Relaxed point defects in InAl3Sb4 (P-43m)

Each is one defect in a periodic cell, named by the atoms that it adds and removes. Nearby atoms may have rearranged, and its site needn't be the most stable one. Unless it was free, the lattice is the bulk crystal's, which may come from another functional.

Be in place of one Al atom (Al35BeIn12Sb48, charge -1), relaxed in r2SCAN+rVV10:
96
Lattice="6.2446 12.4892 6.2446 6.2446 6.2446 -12.4892 -6.2446 12.4892 -6.2446" pbc="T T T"
In 0.036 18.788 -18.681
Sb 1.511 20.453 -17.014
Al 3.128 12.481 -15.602
Al 0.002 15.623 -15.611
Al 3.071 18.768 -15.642
Sb 1.611 17.132 -14.094
Sb 4.604 20.348 -14.108
Sb 4.602 26.575 -14.117
In 0.01 12.493 -12.488
Al -3.115 15.617 -12.488
Al 3.119 15.605 -12.49
In -0.04 18.784 -12.544
Al 3.069 21.885 -12.535
In 6.235 24.981 -12.492
Al 3.174 9.401 -12.438
In 6.203 12.44 -12.439
Sb 1.632 14.087 -10.86
Sb -1.591 17.135 -10.896
Sb 4.636 17.118 -10.879
Sb 1.615 20.341 -10.893
Sb 4.618 23.354 -10.899
Sb 7.856 26.587 -10.869
Sb 4.748 10.771 -10.766
Al 0.02 9.367 -9.364
Be 6.245 9.356 -9.366
Al 3.171 12.436 -9.395
Al -3.127 12.482 -9.355
Al -0.004 15.601 -9.367
Al 6.246 15.597 -9.366
Al 3.118 18.73 -9.373
Al 9.372 18.735 -9.358
Al 6.246 21.865 -9.368
Al 3.123 24.968 -9.374
Al 3.176 6.281 -9.336
Al 9.316 12.433 -9.339
Sb 4.729 7.968 -7.968
Sb 7.743 10.769 -7.968
Sb 4.627 14.09 -7.861
Sb 1.609 17.12 -7.855
Sb 7.855 17.119 -7.856
Sb 4.627 20.351 -7.863
Sb 1.606 23.36 -7.859
Sb 4.629 26.592 -7.867
Sb 1.625 10.882 -7.848
Sb -1.639 14.115 -7.845
Sb 10.871 20.352 -7.845
Sb 7.872 23.355 -7.839
In 0.013 6.25 -6.251
Al 3.168 9.335 -6.286
In 6.286 12.44 -6.3
In -0.007 12.485 -6.251
Al -3.127 9.372 -6.237
Al -3.173 15.582 -6.199
Al 3.125 15.601 -6.246
Al 9.371 15.606 -6.238
In -0.01 18.73 -6.241
In 6.258 18.748 -6.24
Al 3.122 21.856 -6.237
Sb 4.636 10.882 -4.654
Sb 1.632 7.866 -4.644
Sb -1.627 10.892 -4.624
Sb 1.608 14.1 -4.628
Sb 7.852 14.083 -4.649
Sb -1.626 17.123 -4.639
Sb 4.639 17.124 -4.641
Sb 10.878 17.133 -4.64
Sb 1.61 20.347 -4.624
Sb 7.882 20.347 -4.628
Sb 4.639 23.368 -4.628
Al 0.004 3.124 -3.104
Al 3.122 6.232 -3.128
Al -0.002 9.362 -3.128
Al 6.244 9.361 -3.14
Al 3.128 12.478 -3.129
Al -0.017 15.606 -3.125
Al 6.263 15.613 -3.131
Al 3.126 18.727 -3.119
Al -0.009 21.852 -3.106
Sb 1.613 4.643 -1.596
Sb -1.603 7.847 -1.602
Sb 4.626 7.862 -1.623
Sb 1.61 10.875 -1.611
Sb 4.631 14.112 -1.625
Sb 1.604 17.116 -1.615
Sb 7.876 17.135 -1.622
Sb 4.628 20.359 -1.617
Sb 1.592 23.379 -1.591
Al 3.117 9.357 0.007
In -0.01 12.498 -0.011
In 6.247 12.495 0.002
Al 3.126 15.612 0.003
Sb 1.613 7.84 1.613
Sb 4.633 10.878 1.611
Sb 1.613 14.101 1.614
Sb 7.861 14.11 1.62
Sb 4.645 17.124 1.61

Cd in place of one In atom (Al18CdIn5Sb24, charge -1), relaxed in r2SCAN+rVV10:
48
Lattice="-6.2446 -6.2446 6.2446 -6.2446 6.2446 6.2446 -6.2446 0 -12.4892" pbc="T T T"
Sb -10.872 -1.618 -7.858
Sb -7.855 1.609 -7.875
In -6.241 0.001 -6.268
Al -9.377 3.125 -6.277
Al -9.377 -3.13 -6.22
Sb -14.077 4.642 -4.653
Sb -10.892 -4.641 -4.648
Sb -7.848 -1.598 -4.637
Sb -10.882 1.618 -4.641
Al -12.469 -3.128 -3.139
Al -6.243 -3.112 -3.118
Al -9.368 0.012 -3.129
Al -3.109 0.034 -3.116
Al -12.518 3.121 -3.132
Sb -7.851 -4.629 -1.603
Sb -10.878 -1.599 -1.614
Sb -4.611 -1.613 -1.618
Sb -14.112 1.607 -1.605
Sb -7.852 1.619 -1.612
Sb -10.873 4.628 -1.629
Al -9.367 -3.108 -0.001
In -12.501 -0.003 0.002
In -6.23 -0.002 -0.014
Al -9.367 3.133 0.001
Sb -10.883 -4.629 1.599
Sb -14.12 -1.61 1.611
Sb -7.85 -1.597 1.606
Sb -10.882 1.617 1.607
Sb -4.62 1.605 1.6
Sb -7.857 4.632 1.624
Al -12.493 -3.111 3.112
Al -6.263 -3.129 3.131
Al -15.625 0.034 3.112
Al -9.364 0.011 3.122
Al -3.108 -0.032 3.103
Al -6.214 3.122 3.124
Sb -7.838 -4.64 4.643
Sb -10.879 -1.604 4.63
Sb -7.85 1.618 4.633
Sb -4.649 4.64 4.644
Al -9.352 -3.131 6.22
In -6.243 -0.012 6.239
In -12.488 -0.001 6.256
Al -9.353 3.126 6.272
Sb -7.857 -1.613 7.853
Sb -10.877 1.609 7.866
Al -9.378 -0.028 9.38
Cd -12.485 0 12.483

Pd in place of one Al atom (Al17In6PdSb24, charge -1), relaxed in r2SCAN+rVV10:
48
Lattice="-6.2446 -6.2446 6.2446 -6.2446 6.2446 6.2446 -6.2446 0 -12.4892" pbc="T T T"
Sb -7.84 -1.532 -10.841
Al -9.337 0.136 -9.337
Sb -10.796 -1.575 -7.859
Sb -7.907 1.839 -7.817
Al -9.244 -3.145 -6.338
In -6.281 0.12 -6.312
In -12.453 -6.123 -6.182
In -12.537 -0.146 -6.187
Al -9.49 3.105 -6.147
Sb -10.829 -4.405 -4.668
Sb -7.808 -1.594 -4.685
Sb -10.944 1.516 -4.577
Al -6.319 3.121 -3.165
Pd -12.493 -3.137 -3.122
Al -15.577 -0.123 -3.148
Al -9.407 -0.126 -3.1
Al -3.123 -0.016 -3.122
Al -12.492 3.127 -3.123
Sb -14.035 1.515 -1.669
Sb -7.822 -4.615 -1.581
Sb -10.828 -1.843 -1.585
Sb -4.623 -1.629 -1.598
Sb -7.91 1.58 -1.644
Sb -10.896 4.711 -1.649
In -12.437 -0.145 -0.062
In -6.267 0.002 -0.014
Al -9.399 3.147 -0.047
Al -9.282 -3.133 0.103
Sb -10.877 -4.633 1.634
Sb -14.18 -1.57 1.615
Sb -10.889 1.59 1.557
Sb -4.669 1.636 1.585
Sb -7.868 4.615 1.598
Sb -7.801 -1.597 1.68
Al -9.372 0.029 3.121
Al -15.643 0.135 3.093
Al -12.474 3.121 3.099
Al -6.179 -3.116 3.162
Al -6.269 3.118 3.151
Sb -7.858 -4.63 4.611
Sb -10.938 -1.604 4.562
Sb -7.853 1.585 4.69
Sb -4.684 4.647 4.685
Al -9.454 -3.13 6.144
In -12.464 -0.001 6.258
Al -9.339 3.148 6.293
Sb -7.91 -1.838 7.829
Sb -10.829 1.586 7.89

Pd in place of one Al atom (Al17In6PdSb24, charge +1), relaxed in r2SCAN+rVV10:
48
Lattice="-6.2446 -6.2446 6.2446 -6.2446 6.2446 6.2446 -6.2446 0 -12.4892" pbc="T T T"
Sb -7.881 -1.569 -10.836
Sb -8.028 1.755 -7.922
Sb -10.89 -1.626 -7.819
In -6.204 0.161 -6.407
Al -9.253 -3.082 -6.286
Al -9.485 3.167 -6.194
In -12.531 -6.082 -6.09
In -12.534 -0.147 -6.118
Sb -7.757 -1.524 -4.734
Sb -10.714 -4.491 -4.552
Sb -10.932 1.581 -4.619
Sb -14.203 -1.744 -4.457
Al -9.308 0.011 -3.207
Pd -12.495 -3.232 -3.124
Al -3.123 -0.001 -3.123
Al -12.491 3.147 -3.122
Al -6.239 3.111 -3.135
Al -15.672 0.016 -3.039
Sb -10.781 -1.754 -1.788
Sb -10.85 4.672 -1.652
Sb -4.623 -1.631 -1.631
Sb -14.049 1.586 -1.621
Sb -7.874 1.615 -1.635
In -12.445 -0.151 -0.135
Al -9.297 -3.176 -0.027
In -6.274 -0.024 -0.036
Al -9.376 3.132 -0.013
Sb -10.872 1.536 1.532
Sb -10.855 -4.611 1.589
Sb -14.087 -1.624 1.575
Sb -7.866 -1.618 1.601
Sb -4.738 1.609 1.623
Sb -7.863 4.618 1.63
Al -12.448 3.124 3.037
Al -6.26 -3.128 3.133
Al -15.512 0.012 3.134
Al -9.369 -0.012 3.121
Al -3.218 0.016 3.112
Al -6.292 3.125 3.206
Sb -10.872 -1.624 4.635
Sb -13.999 1.61 4.62
Sb -7.885 -4.606 4.658
Sb -7.867 1.539 4.714
Sb -4.735 4.72 4.732
Al -9.44 -3.168 6.276
In -12.456 -0.023 6.273
Al -9.361 3.132 6.265
Sb -10.867 1.619 7.883

Pd in place of one Al atom (Al17In6PdSb24, charge +3), relaxed in r2SCAN+rVV10:
48
Lattice="-6.2446 -6.2446 6.2446 -6.2446 6.2446 6.2446 -6.2446 0 -12.4892" pbc="T T T"
Sb -7.95 1.71 -7.937
Sb -10.892 -1.622 -7.84
Al -9.311 -3.063 -6.263
In -6.181 0.101 -6.348
In -12.556 -6.14 -6.152
In -12.504 -0.086 -6.179
Al -9.431 3.179 -6.216
Sb -7.803 -1.543 -4.698
Sb -10.91 1.593 -4.633
Sb -10.815 -4.517 -4.525
Sb -14.179 -1.726 -4.513
Al -9.31 0.034 -3.189
Pd -12.5 -3.131 -3.101
Al -15.663 0.026 -3.053
Al -3.125 -0.011 -3.128
Al -12.494 3.134 -3.121
Al -6.24 3.119 -3.125
Sb -10.79 -1.732 -1.731
Sb -7.781 -4.62 -1.62
Sb -4.621 -1.634 -1.636
Sb -14.082 1.602 -1.604
Sb -7.858 1.627 -1.613
Sb -10.858 4.638 -1.632
Sb -17.179 -1.544 -1.543
In -12.477 -0.089 -0.08
Al -9.295 -3.188 0.025
In -6.256 -0.047 -0.04
Al -9.364 3.12 0.007
Sb -10.868 -4.618 1.614
Sb -14.092 -1.615 1.595
Sb -7.857 -1.604 1.614
Sb -1.633 -1.603 1.631
Sb -10.859 1.55 1.554
Sb -4.708 1.632 1.617
Sb -7.863 4.615 1.634
Al -12.464 3.116 3.039
Al -6.25 -3.131 3.119
Al -9.367 -0.011 3.119
Al -3.188 -0.006 3.071
Al -15.552 -0.003 3.17
Al -6.277 3.123 3.201
Sb -7.875 -4.616 4.627
Sb -10.874 -1.607 4.623
Sb -7.873 1.553 4.686
Al -9.432 -3.176 6.222
Al -9.37 3.114 6.241
In -12.472 -0.046 6.276
Sb -10.874 1.618 7.859

Pd in place of one Al atom (Al17In6PdSb24, charge -3), relaxed in r2SCAN+rVV10:
48
Lattice="-6.2446 -6.2446 6.2446 -6.2446 6.2446 6.2446 -6.2446 0 -12.4892" pbc="T T T"
Sb -7.853 -1.574 -10.856
Al -9.362 0.008 -9.266
Sb -7.814 1.667 -7.915
Sb -10.886 -1.635 -7.798
In -6.366 0.002 -6.26
Al -9.36 3.028 -6.274
Al -9.396 -3.216 -6.188
Sb -14.071 -1.668 -4.564
Sb -7.907 -1.624 -4.587
Sb -10.899 1.599 -4.613
Sb -10.943 -4.578 -4.55
Pd -12.503 -3.114 -3.113
Al -6.288 -3.106 -3.085
Al -3.133 0.039 -3.116
Al -12.502 3.107 -3.111
Al -9.41 -0.002 -3.036
Sb -10.922 -1.672 -1.664
Sb -7.907 -4.629 -1.598
Sb -17.09 -1.63 -1.638
Sb -4.648 -1.583 -1.6
Sb -14.1 1.598 -1.607
Sb -7.848 1.66 -1.603
Sb -10.899 4.666 -1.61
Al -9.403 -3.04 -0.001
In -18.631 0.002 0.03
In -12.43 -0.038 -0.038
In -6.257 0.035 0.028
Al -9.391 3.16 0.003
Sb -10.896 -4.643 1.579
Sb -14.11 -1.629 1.571
Sb -4.6 1.616 1.619
Sb -10.914 1.659 1.628
Sb -7.859 4.662 1.615
Sb -7.863 -1.586 1.657
Al -15.638 0.007 3.043
Al -12.489 -3.101 3.084
Al -9.374 0.072 3.132
Al -6.226 3.137 3.103
Al -6.267 -3.104 3.178
Sb -10.884 -1.59 4.604
Sb -7.838 1.662 4.64
Sb -7.861 -4.644 4.683
In -12.491 0.032 6.229
Al -9.346 -3.04 6.267
In -6.316 -0.037 6.297
Al -9.361 3.163 6.265
Sb -10.904 1.658 7.866
Al -9.343 -0.004 9.301

Pd in place of one Al atom (Al17In6PdSb24, charge -2, atomic moments summing to 0.6 μB), relaxed in r2SCAN+rVV10:
48
Lattice="-6.2446 -6.2446 6.2446 -6.2446 6.2446 6.2446 -6.2446 0 -12.4892" pbc="T T T"
Sb -7.839 -1.558 -10.856
Al -9.342 0.068 -9.309
Sb -7.862 1.745 -7.864
Sb -10.835 -1.608 -7.838
Al -9.312 -3.186 -6.274
In -6.319 0.054 -6.288
In -12.414 -6.189 -6.209
Al -9.424 3.059 -6.211
Sb -10.877 -4.499 -4.622
Sb -7.852 -1.617 -4.642
Sb -10.919 1.547 -4.596
Al -6.28 3.126 -3.167
Pd -12.493 -3.125 -3.122
Al -6.254 -3.12 -3.117
Al -9.404 -0.075 -3.07
Al -3.125 0.005 -3.123
Al -12.492 3.112 -3.123
Sb -7.864 -4.623 -1.593
Sb -10.864 -1.76 -1.616
Sb -4.632 -1.611 -1.6
Sb -14.061 1.549 -1.646
Sb -7.877 1.614 -1.627
Sb -10.894 4.682 -1.634
In -12.432 -0.096 -0.051
In -6.259 0.014 0.005
Al -9.393 3.147 -0.027
Al -9.336 -3.09 0.055
Sb -10.884 -4.644 1.604
Sb -14.144 -1.606 1.592
Sb -10.9 1.619 1.589
Sb -4.629 1.623 1.597
Sb -7.861 4.636 1.599
Sb -7.826 -1.596 1.668
Al -9.369 0.046 3.123
Al -15.639 0.067 3.064
Al -6.245 3.125 3.119
Al -6.217 -3.117 3.165
Sb -7.855 -4.642 4.64
Sb -10.911 -1.6 4.574
Sb -4.637 4.622 4.639
Sb -7.839 1.619 4.659
Al -9.401 -3.089 6.194
In -12.474 0.012 6.237
In -6.299 -0.097 6.291
Al -9.345 3.149 6.275
Sb -7.871 -1.757 7.862
Sb -10.861 1.614 7.873
Al -9.332 -0.073 9.314

Pd in place of one Al atom (Al17In6PdSb24, atomic moments summing to 0.6 μB), relaxed in r2SCAN+rVV10:
48
Lattice="-6.2446 -6.2446 6.2446 -6.2446 6.2446 6.2446 -6.2446 0 -12.4892" pbc="T T T"
Sb -7.862 -1.547 -10.835
Sb -10.854 -1.602 -7.843
Sb -7.993 1.792 -7.845
In -6.239 0.14 -6.359
Al -9.239 -3.104 -6.328
In -12.534 -0.138 -6.154
Al -9.496 3.149 -6.154
In -12.496 -6.106 -6.142
Sb -7.784 -1.555 -4.71
Sb -10.752 -4.454 -4.642
Sb -10.939 1.552 -4.592
Sb -14.15 -1.79 -4.544
Al -9.364 -0.062 -3.151
Pd -12.495 -3.266 -3.123
Al -15.62 -0.058 -3.094
Al -3.124 -0.006 -3.125
Al -12.491 3.141 -3.121
Al -6.271 3.116 -3.146
Sb -10.833 -1.799 -1.698
Sb -14.041 1.553 -1.65
Sb -10.868 4.695 -1.654
Sb -7.788 -4.62 -1.605
Sb -4.623 -1.628 -1.614
Sb -7.889 1.595 -1.644
In -12.439 -0.136 -0.096
Al -9.3 -3.146 0.023
In -6.268 -0.009 -0.024
Al -9.383 3.14 -0.034
Sb -10.879 1.568 1.545
Sb -10.864 -4.619 1.607
Sb -14.122 -1.592 1.601
Sb -7.839 -1.608 1.634
Sb -4.703 1.625 1.608
Sb -7.864 4.618 1.613
Al -6.227 -3.126 3.145
Al -9.37 0.01 3.121
Al -15.574 0.078 3.108
Al -3.162 0.075 3.137
Al -12.461 3.126 3.066
Al -6.283 3.12 3.18
Sb -7.877 -4.617 4.638
Sb -10.895 -1.614 4.608
Sb -7.864 1.563 4.705
Sb -4.71 4.683 4.707
Al -9.435 -3.144 6.228
In -12.461 -0.01 6.263
Al -9.353 3.142 6.284
Sb -10.849 1.599 7.888

Fe in place of one Al atom (Al17FeIn6Sb24, charge -1, atomic moments summing to 3.5 μB), relaxed in r2SCAN+rVV10:
48
Lattice="-6.2446 -6.2446 6.2446 -6.2446 6.2446 6.2446 -6.2446 0 -12.4892" pbc="T T T"
Sb -7.86 -1.6 -10.87
Al -9.373 0 -9.33
Sb -7.846 1.642 -7.902
Sb -10.881 -1.629 -7.838
In -6.274 0.014 -6.278
Al -9.367 3.086 -6.258
In -12.458 -6.227 -6.215
Al -9.37 -3.158 -6.226
In -12.515 -0.041 -6.21
Sb -10.894 -4.597 -4.58
Sb -14.096 -1.649 -4.576
Sb -7.859 -1.603 -4.638
Sb -10.885 1.603 -4.63
Fe -12.493 -3.126 -3.117
Al -6.253 -3.124 -3.133
Al -9.368 0.003 -3.1
Al -3.125 0.012 -3.123
Al -12.493 3.118 -3.121
Sb -10.88 -1.652 -1.668
Sb -7.858 -4.637 -1.614
Sb -17.123 -1.608 -1.605
Sb -4.633 -1.614 -1.62
Sb -14.101 1.603 -1.613
Sb -7.847 1.628 -1.612
Sb -10.872 4.643 -1.624
Al -9.371 -3.097 -0.015
In -12.463 -0.04 -0.042
In -6.245 0.001 -0.002
Al -9.372 3.133 -0.004
Sb -10.877 -4.635 1.591
Sb -14.097 -1.624 1.591
Sb -7.86 -1.605 1.618
Sb -10.886 1.609 1.595
Sb -4.634 1.606 1.616
Sb -7.856 4.635 1.618
Al -12.483 -3.12 3.106
Al -6.258 -3.122 3.139
Al -15.607 0.003 3.084
Al -9.369 0.018 3.121
Al -6.242 3.12 3.132
Sb -10.874 -1.609 4.625
Sb -7.851 1.608 4.648
Sb -7.865 -4.635 4.655
In -12.487 0 6.24
Al -9.365 -3.096 6.266
Al -9.366 3.13 6.252
Sb -10.892 1.624 7.859
Al -9.37 -0.002 9.345

Fe in place of one Al atom (Al17FeIn6Sb24, charge +1, atomic moments summing to 3.5 μB), loosely relaxed in r2SCAN+rVV10:
48
Lattice="-6.2446 -6.2446 6.2446 -6.2446 6.2446 6.2446 -6.2446 0 -12.4892" pbc="T T T"
Sb -7.862 -1.586 -10.849
Sb -10.848 -1.601 -7.862
Sb -7.873 1.733 -7.874
Sb -10.92 4.653 -7.809
Al -9.311 -3.116 -6.292
In -6.201 0.06 -6.29
In -12.494 -0.075 -6.215
Al -9.426 3.141 -6.194
Sb -7.823 -1.588 -4.683
Sb -10.875 -4.512 -4.607
Sb -14.127 -1.723 -4.588
Sb -10.909 1.573 -4.617
Al -9.357 -0.031 -3.152
Fe -12.492 -3.128 -3.12
Al -15.626 -0.033 -3.093
Al -3.122 -0.007 -3.126
Al -12.492 3.128 -3.122
Al -6.274 3.116 -3.127
Sb -7.814 -4.613 -1.609
Sb -10.861 -1.721 -1.65
Sb -4.619 -1.627 -1.616
Sb -14.073 1.573 -1.627
Sb -7.877 1.59 -1.622
Sb -10.868 4.655 -1.64
Al -9.316 -3.14 0.032
In -12.482 -0.071 -0.032
In -6.245 -0.014 -0.018
Al -9.369 3.127 -0.019
Sb -10.87 -4.614 1.622
Sb -14.13 -1.593 1.623
Sb -7.838 -1.606 1.624
Sb -10.865 1.578 1.569
Sb -4.678 1.628 1.609
Sb -7.864 4.618 1.615
Al -6.223 -3.124 3.123
Al -9.371 -0.009 3.121
Al -15.604 0.06 3.138
Al -3.131 0.058 3.105
Al -12.462 3.122 3.082
Al -6.277 3.115 3.164
Sb -7.867 -4.613 4.621
Sb -10.9 -1.613 4.616
Sb -7.874 1.572 4.679
Al -9.421 -3.142 6.214
In -6.285 -6.185 6.28
In -12.485 -0.01 6.254
Al -9.365 3.126 6.269
Sb -10.861 1.591 7.869

Fe in place of one Al atom (Al17FeIn6Sb24, charge +3, atomic moments summing to 2.4 μB), loosely relaxed in r2SCAN+rVV10:
48
Lattice="-6.2446 -6.2446 6.2446 -6.2446 6.2446 6.2446 -6.2446 0 -12.4892" pbc="T T T"
Sb -7.883 1.721 -7.948
Sb -10.92 4.681 -7.797
Al -9.327 -3.086 -6.263
In -6.168 0.063 -6.309
In -12.479 -0.065 -6.203
Al -9.411 3.161 -6.22
Sb -7.819 -1.561 -4.689
Sb -10.895 1.595 -4.628
Sb -10.873 -4.514 -4.519
Sb -14.137 -1.716 -4.517
Al -9.319 0.02 -3.168
Fe -12.498 -3.118 -3.114
Al -3.122 -0.004 -3.127
Al -12.491 3.129 -3.122
Al -6.248 3.115 -3.118
Sb -10.843 -1.723 -1.724
Sb -7.8 -4.611 -1.626
Sb -4.618 -1.624 -1.633
Sb -14.092 1.602 -1.614
Sb -7.857 1.617 -1.607
Sb -10.856 4.631 -1.632
Al -9.31 -3.163 0.015
In -12.503 -0.064 -0.049
In -6.242 -0.034 -0.025
Al -9.357 3.118 0.01
In -0.082 0.064 0.053
Sb -10.866 -4.605 1.614
Sb -14.102 -1.616 1.61
Sb -7.849 -1.603 1.606
Sb -1.633 -1.613 1.631
Sb -10.852 1.554 1.564
Sb -4.687 1.633 1.628
Sb -7.862 4.625 1.632
Al -6.246 -3.129 3.11
Al -9.367 -0.029 3.121
Al -3.163 -0.001 3.086
Al -12.46 3.118 3.05
Al -15.57 0.002 3.161
Al -6.282 3.119 3.191
Sb -7.876 -4.598 4.629
Sb -10.883 -1.609 4.629
Sb -4.637 -1.624 4.638
Sb -7.88 1.554 4.681
Al -9.424 -3.155 6.234
Al -9.377 3.112 6.24
In -12.486 -0.034 6.258
Sb -10.88 1.612 7.852
Al -9.416 0.017 9.414

Fe in place of one Al atom (Al17FeIn6Sb24, charge -3, atomic moments summing to 2.5 μB), loosely relaxed in r2SCAN+rVV10:
48
Lattice="-6.2446 -6.2446 6.2446 -6.2446 6.2446 6.2446 -6.2446 0 -12.4892" pbc="T T T"
Sb -7.851 -1.579 -10.867
Al -9.367 0.006 -9.303
Sb -7.823 1.664 -7.914
Sb -10.878 -1.629 -7.828
In -6.319 0.009 -6.272
Al -9.365 3.065 -6.264
Al -9.372 -3.18 -6.221
Sb -10.917 -4.576 -4.57
Sb -7.88 -1.608 -4.621
Sb -10.899 1.586 -4.633
Sb -14.037 -1.728 -4.54
Fe -12.494 -3.184 -3.119
Al -6.267 -3.117 -3.118
Al -9.415 -0.028 -3.074
Al -3.125 0.034 -3.124
Al -12.495 3.109 -3.12
Sb -10.936 -1.732 -1.709
Sb -7.87 -4.635 -1.612
Sb -17.103 -1.617 -1.626
Sb -4.639 -1.6 -1.62
Sb -14.084 1.578 -1.608
Sb -7.879 1.64 -1.613
Sb -10.884 4.662 -1.623
Al -9.386 -3.078 -0.017
In -12.409 -0.068 -0.048
In -18.655 0.012 0.023
In -6.256 0.032 0
Al -9.382 3.155 0.001
Sb -10.89 -4.635 1.586
Sb -14.102 -1.623 1.58
Sb -7.862 -1.597 1.627
Sb -10.897 1.64 1.607
Sb -4.623 1.612 1.617
Sb -7.853 4.644 1.618
Al -12.493 -3.119 3.107
Al -6.248 -3.124 3.139
Al -15.615 0.007 3.058
Al -9.368 0.06 3.121
Al -6.232 3.124 3.118
Sb -10.869 -1.6 4.615
Sb -7.842 1.64 4.64
Sb -7.853 -4.637 4.661
In -12.477 0.026 6.24
Al -9.356 3.157 6.246
Al -9.349 -3.077 6.268
In -6.318 -0.064 6.286
Sb -10.859 1.637 7.858
Al -9.321 -0.032 9.316

Fe in place of one Al atom (Al17FeIn6Sb24, charge -2, atomic moments summing to 2.8 μB), relaxed in r2SCAN+rVV10:
48
Lattice="-6.2446 -6.2446 6.2446 -6.2446 6.2446 6.2446 -6.2446 0 -12.4892" pbc="T T T"
Sb -7.854 -1.594 -10.868
Al -9.354 0.011 -9.308
Sb -7.812 1.672 -7.92
Sb -10.877 -1.621 -7.832
In -6.313 0.013 -6.281
Al -9.356 3.063 -6.267
Al -9.381 -3.178 -6.219
Sb -10.926 -4.571 -4.568
Sb -14.062 -1.683 -4.561
Sb -7.87 -1.613 -4.625
Sb -10.886 1.6 -4.63
Fe -12.493 -3.128 -3.123
Al -6.264 -3.122 -3.118
Al -9.395 -0.015 -3.081
Al -3.125 0.023 -3.122
Al -12.494 3.11 -3.121
Sb -10.918 -1.686 -1.686
Sb -7.871 -4.641 -1.607
Sb -17.109 -1.619 -1.618
Sb -4.634 -1.607 -1.614
Sb -14.098 1.597 -1.611
Sb -7.854 1.627 -1.615
Sb -10.881 4.649 -1.622
Al -9.389 -3.078 -0.019
In -18.664 0.013 0.032
In -12.438 -0.047 -0.049
In -6.251 0.008 0.007
Al -9.378 3.138 -0.005
Sb -10.884 -4.641 1.584
Sb -14.105 -1.617 1.582
Sb -7.86 -1.608 1.627
Sb -10.894 1.622 1.606
Sb -4.62 1.604 1.61
Sb -7.855 4.641 1.615
Al -12.491 -3.118 3.094
Al -6.252 -3.12 3.149
Al -15.627 0.013 3.063
Al -9.37 0.027 3.122
Al -6.231 3.122 3.118
Sb -10.875 -1.614 4.616
Sb -7.842 1.619 4.638
Sb -7.857 -4.642 4.663
In -12.481 0.005 6.234
Al -9.348 -3.078 6.267
In -6.293 -0.047 6.289
Al -9.357 3.135 6.254
Sb -10.883 1.625 7.862
Al -9.343 -0.019 9.326

Fe in place of one Al atom (Al17FeIn6Sb24, atomic moments summing to 4.1 μB), relaxed in r2SCAN+rVV10:
48
Lattice="-6.2446 -6.2446 6.2446 -6.2446 6.2446 6.2446 -6.2446 0 -12.4892" pbc="T T T"
Al -9.371 0.006 -9.357
Sb -7.843 1.648 -7.89
Sb -10.877 -1.618 -7.849
Sb -10.884 4.64 -7.845
In -6.245 0.008 -6.269
In -12.49 -6.233 -6.225
Al -9.366 -3.131 -6.238
In -12.5 -0.028 -6.225
Al -9.373 3.113 -6.245
Sb -10.899 -4.593 -4.591
Sb -14.096 -1.648 -4.588
Sb -7.855 -1.6 -4.643
Sb -10.886 1.606 -4.633
Fe -12.494 -3.123 -3.118
Al -9.363 0.007 -3.124
Al -3.124 0.008 -3.124
Al -12.494 3.122 -3.122
Al -6.246 3.122 -3.128
Sb -10.881 -1.65 -1.657
Sb -7.848 -4.632 -1.614
Sb -4.629 -1.616 -1.622
Sb -14.101 1.608 -1.608
Sb -7.853 1.614 -1.609
Sb -10.869 4.634 -1.622
Al -9.363 -3.12 -0.005
In -12.479 -0.028 -0.026
In -6.241 -0.007 -0.005
Al -9.365 3.126 -0.001
Sb -10.88 -4.631 1.601
Sb -14.103 -1.613 1.603
Sb -7.858 -1.608 1.613
Sb -1.62 -1.609 1.619
Sb -10.878 1.602 1.596
Sb -4.644 1.61 1.617
Sb -7.857 4.634 1.618
Al -6.249 -3.124 3.127
Al -15.609 0.008 3.113
Al -9.368 0.005 3.121
Al -12.489 3.121 3.106
Al -6.252 3.12 3.137
Sb -7.861 -4.63 4.643
Sb -10.874 -1.612 4.628
Sb -7.859 1.601 4.648
In -12.489 -0.006 6.241
Al -9.371 3.124 6.249
Al -9.374 -3.12 6.254
Sb -10.883 1.611 7.857
Al -9.374 0.002 9.37

Fe in place of one Al atom (Al17FeIn6Sb24, charge +2, atomic moments summing to 2.9 μB), loosely relaxed in r2SCAN+rVV10:
48
Lattice="-6.2446 -6.2446 6.2446 -6.2446 6.2446 6.2446 -6.2446 0 -12.4892" pbc="T T T"
Sb -7.877 -1.598 -10.846
Sb -7.899 1.735 -7.926
Sb -10.876 -1.62 -7.848
Sb -10.928 4.679 -7.791
Al -9.312 -3.098 -6.276
In -6.176 0.071 -6.32
In -12.489 -0.085 -6.188
Al -9.425 3.154 -6.209
Sb -7.813 -1.562 -4.702
Sb -10.907 1.592 -4.629
Sb -10.848 -4.508 -4.548
Sb -14.148 -1.706 -4.513
Al -9.324 0.014 -3.181
Fe -12.494 -3.141 -3.12
Al -15.661 0.016 -3.064
Al -3.121 -0.004 -3.123
Al -12.49 3.134 -3.122
Al -6.252 3.114 -3.117
Sb -10.835 -1.713 -1.72
Sb -7.793 -4.624 -1.63
Sb -4.622 -1.629 -1.632
Sb -14.076 1.596 -1.615
Sb -7.866 1.603 -1.616
Sb -10.855 4.644 -1.642
In -12.492 -0.086 -0.064
Al -9.307 -3.167 -0.002
In -6.242 -0.018 -0.023
Al -9.361 3.123 -0.003
In -0.07 0.069 0.064
Sb -10.864 -4.603 1.611
Sb -14.106 -1.613 1.608
Sb -7.852 -1.608 1.599
Sb -10.858 1.555 1.56
Sb -4.696 1.614 1.628
Sb -7.861 4.62 1.631
Al -6.245 -3.127 3.112
Al -15.567 0.02 3.144
Al -9.37 -0.029 3.121
Al -3.165 0.019 3.103
Al -12.459 3.124 3.053
Al -6.279 3.119 3.187
Sb -7.874 -4.595 4.638
Sb -10.883 -1.617 4.637
Sb -7.878 1.555 4.685
Al -9.428 -3.159 6.254
In -12.487 -0.02 6.256
Al -9.374 3.12 6.254
Sb -10.876 1.604 7.862
